Relaxed structures: Fm-3m Cu(111) on P63/mmc CaIn2P2(0001)

7 cells of Cu(111) on 3 of CaIn2P2(0001), with [2-31] along [1-100]; the film is strained by +4.7% and +4.7% in the plane and −3.1% along its normal. The learned potential PET-MAD placed the film on the substrate, for up to three pairs of terminations. DFT then relaxed up to 6 Å on each side of the interface, with the rest of the substrate held and the rest of the film rigid, and the same atoms of each slab alone.

The interface (Ca9Cu42In18P18), relaxed in r2SCAN+rVV10:
87
Lattice="0 6.9899 0 -6.0534 -3.4949 0 0 0 50.4" pbc="T T F"
In -4.036 -2.331 7.407
In -2.018 1.164 7.407
In 0 4.659 7.407
P -6.053 -1.163 8.664
P -2.017 -1.163 8.664
P -4.035 2.332 8.664
Ca -6.052 -3.492 10.392
Ca -4.034 0.003 10.392
Ca -2.016 3.498 10.392
P -4.036 -2.33 12.209
P -2.018 1.165 12.209
P 0 4.66 12.209
In -2.018 -1.165 13.386
In -4.036 2.33 13.386
In 0 2.33 13.386
In -2.018 -1.165 16.165
In -4.036 2.33 16.165
In 0 2.33 16.165
P -4.036 -2.33 17.342
P -2.018 1.165 17.342
P 0 4.66 17.342
Ca -4.036 0 19.131
Ca 0 0 19.131
Ca -2.018 3.495 19.131
P -2.018 -1.165 20.92
P -4.036 2.33 20.92
P 0 2.33 20.92
In -4.036 -2.33 22.097
In -2.018 1.165 22.097
In 0 4.66 22.097
In -4.036 -2.33 24.876
In -2.018 1.165 24.876
In 0 4.66 24.876
P -2.018 -1.165 26.053
P -4.036 2.33 26.053
P 0 2.33 26.053
Ca -4.038 0.001 27.839
Ca -2.019 3.492 27.839
Ca 0 6.987 27.84
P -4.038 -2.32 29.598
P -2.009 1.157 29.606
P -0.011 4.651 29.608
In -2.024 -1.168 30.837
In -4.036 2.334 30.793
In -0.001 2.325 30.855
Cu -5.78 -2.678 33.127
Cu -4.939 -0.201 33.132
Cu -2.356 0.286 33.106
Cu -1.455 2.784 33.126
Cu -3.165 4.783 33.095
Cu -0.598 5.326 33.103
Cu -4.055 2.3 33.278
Cu -4.61 -1.718 35.109
Cu -3.773 0.757 35.132
Cu -1.202 1.29 35.106
Cu -5.535 2.819 35.129
Cu -2.864 3.319 35.129
Cu -0.306 3.826 35.107
Cu -2.041 5.791 35.108
Cu -3.477 -0.711 37.104
Cu -0.896 -0.194 37.102
Cu -5.202 1.302 37.097
Cu -2.619 1.802 37.098
Cu -0.019 2.298 37.075
Cu -4.343 3.787 37.097
Cu -1.738 4.304 37.104
Cu -5.784 -2.692 39.079
Cu -4.92 -0.195 39.079
Cu -2.325 0.304 39.079
Cu -4.055 2.301 39.079
Cu -1.46 2.801 39.079
Cu -3.19 4.798 39.079
Cu -0.596 5.297 39.079
Cu -4.627 -1.692 41.056
Cu -3.762 0.804 41.056
Cu -1.168 1.303 41.056
Cu -5.492 2.801 41.056
Cu -2.897 3.3 41.056
Cu -0.303 3.8 41.056
Cu -2.032 5.797 41.056
Cu -3.475 -0.694 43.013
Cu -0.88 -0.194 43.013
Cu -5.204 1.303 43.013
Cu -2.61 1.803 43.013
Cu -0.015 2.302 43.013
Cu -4.339 3.8 43.013
Cu -1.745 4.299 43.013

The strained slab of Fm-3m Cu(111) alone (Cu42), relaxed in r2SCAN+rVV10:
42
Lattice="0 6.9899 0 -6.0534 -3.4949 0 0 0 23.04" pbc="T T F"
Cu -5.782 -2.694 6.601
Cu -4.917 -0.197 6.601
Cu -2.323 0.302 6.601
Cu -4.053 2.299 6.601
Cu -1.458 2.798 6.601
Cu -3.188 4.795 6.601
Cu -0.593 5.295 6.601
Cu -4.63 -1.694 8.557
Cu -3.765 0.802 8.557
Cu -1.171 1.301 8.557
Cu -5.494 2.799 8.557
Cu -2.9 3.298 8.557
Cu -0.306 3.798 8.557
Cu -2.035 5.795 8.557
Cu -3.477 -0.695 10.53
Cu -0.882 -0.195 10.53
Cu -5.206 1.302 10.53
Cu -2.612 1.802 10.53
Cu -0.018 2.301 10.53
Cu -4.342 3.799 10.53
Cu -1.747 4.298 10.53
Cu -5.785 -2.692 12.506
Cu -4.92 -0.196 12.506
Cu -2.326 0.303 12.506
Cu -4.055 2.3 12.506
Cu -1.461 2.8 12.506
Cu -3.191 4.797 12.506
Cu -0.596 5.296 12.506
Cu -4.627 -1.693 14.482
Cu -3.763 0.803 14.482
Cu -1.168 1.302 14.482
Cu -5.492 2.8 14.482
Cu -2.898 3.299 14.482
Cu -0.303 3.799 14.482
Cu -2.033 5.796 14.482
Cu -3.475 -0.695 16.439
Cu -0.881 -0.195 16.439
Cu -5.205 1.302 16.439
Cu -2.61 1.802 16.439
Cu -0.016 2.301 16.439
Cu -4.34 3.799 16.439
Cu -1.746 4.298 16.439
